Relaxed structures from a DFT study of these cases:
- the reaction OH* + aniline → NHPh* + H2O on amorphous TiO2 with 4.1 OH per nm²
- aniline adsorbed on amorphous TiO2 with 4.1 OH per nm²
- the reaction aniline → aniline* (which only swaps a proton with the surface) on amorphous TiO2 with 4.1 OH per nm²

They can include metastable forms and reference structures, such as a clean host or a free molecule. Learned potentials proposed many of the starting structures, and made any amorphous part.

A slab (C6H11NO74Ti36), relaxed in r2SCAN+rVV10 with the first 47 atoms held:
128
Lattice="13 0 0 -6.5 11.2583 0 0 0 32.5" pbc="T T F"
O 7.145 3.862 6
O -3.152 5.491 6.403
O 4.19 3.112 6.476
O 3.922 0.177 6.751
Ti 8.773 4.061 6.781
O -2.293 8.465 6.923
O 9.6 2.466 7.042
Ti 5.65 3.967 7.07
Ti -2.344 6.75 7.476
Ti 3.905 1.723 7.724
O 5.365 5.664 7.66
Ti -2.189 10.043 7.885
O -0.652 6.258 7.987
Ti 9.406 1.253 8.396
O 8.118 4.448 8.43
O 4.618 8.38 8.356
O 4.009 11.092 8.418
O 5.609 2.754 8.466
O 7.615 0.843 8.588
O 2.293 1.978 8.579
O -0.467 9.516 8.633
O -3.709 9.711 8.83
Ti 5.281 6.845 9.042
O 4.681 0.531 9.054
O -3.212 6.684 9.059
O 7.301 7.459 9.077
O 1.489 4.777 9.332
O 6.505 10.214 9.358
Ti 4.756 9.804 9.48
Ti 6.247 1.338 9.596
Ti 8.244 5.801 9.605
Ti 0.102 5.889 9.558
Ti -5.104 9.102 9.731
O 9.808 2.031 9.946
O 3.756 6.204 9.909
Ti 1.299 1.832 10.098
Ti 0.307 9.35 10.187
O 2.165 9.78 10.227
O -0.526 1.768 10.281
O 6.402 5.481 10.282
O 0.693 7.411 10.531
Ti 2.87 4.807 10.566
O -1.097 5.112 10.661
O 4.293 3.589 10.766
O 5.373 8.192 10.752
O -0.17 11.157 10.923
O 1.778 0.325 10.963
O 6.779 2.563 11.075
Ti 10.989 1.428 11.202
O 8.905 5.034 11.151
O -1.401 8.989 11.215
O 1.809 3.078 11.346
O 4.392 10.724 11.285
Ti 5.81 4.257 11.443
O -4.391 8.79 11.435
Ti -2.45 4.952 11.839
Ti 2.662 10.118 11.954
O 1.962 5.518 12.101
O 8.768 0.72 12.159
O 10.693 3.061 12.159
Ti 1.504 7.289 12.3
Ti -2.808 8.576 12.315
O 4.684 5.573 12.37
Ti 5.071 7.492 12.358
O 3.119 8.134 12.36
O 0.927 9.364 12.433
O -2.454 6.761 12.517
Ti -0.762 10.436 12.6
Ti 2.134 0.059 12.726
Ti 7.459 1.839 12.681
O -2.695 10.639 12.71
O 6.797 6.977 12.968
O 11.904 1.19 13.081
Ti 1.878 3.364 13.219
O 6.351 3.884 13.315
O 6.272 0.723 13.483
O 5.433 8.945 13.49
O 2.136 1.616 13.59
O -5.622 10.334 13.624
O -2.175 4.773 13.801
O -1.24 9.046 13.804
Ti -1.448 3.006 13.887
O 0.505 6.923 13.862
Ti 5.396 10.793 13.897
O 0.274 3.657 13.968
H 0.293 5.988 14.017
O -3.798 8.163 14.046
Ti 7.307 8.342 14.011
O 3.465 10.485 14.035
O 8.385 2.584 14.137
O 3.267 3.988 14.22
Ti 4.782 4.933 14.195
Ti -2.926 6.452 14.431
O 4.356 6.657 14.673
H 7.105 0.379 14.98
O 8.545 5.601 14.996
Ti 7.501 4.149 15.051
Ti -0.468 8.363 15.287
O 10.784 2.434 15.392
O 1.309 8.891 15.506
O 7.838 0.347 15.627
O -1.683 6.956 15.605
O 5.774 11.148 15.624
O 5.886 4.639 15.683
O 6.741 8.003 15.683
Ti 2.687 10.032 15.652
Ti 9.072 1.868 15.806
H -6.306 11.132 15.944
Ti 5.013 7.55 16.135
O 3.955 8.979 16.42
O 8.181 3.2 16.541
N -1.029 9.731 16.532
H 5.126 1.093 16.631
H -0.252 10.351 16.741
O 9.835 0.323 16.812
H 10.807 0.279 16.842
C 4.215 0.527 16.807
C -2.235 10.379 16.763
H -3.391 8.578 16.968
C -3.417 9.661 16.982
C 3.032 1.188 17.084
H 3.019 2.271 17.113
C 1.87 0.465 17.348
C -4.593 10.331 17.292
H 5.372 5.655 17.547
H -5.479 9.748 17.52
H 0.962 0.985 17.634
O 4.973 6.533 17.616
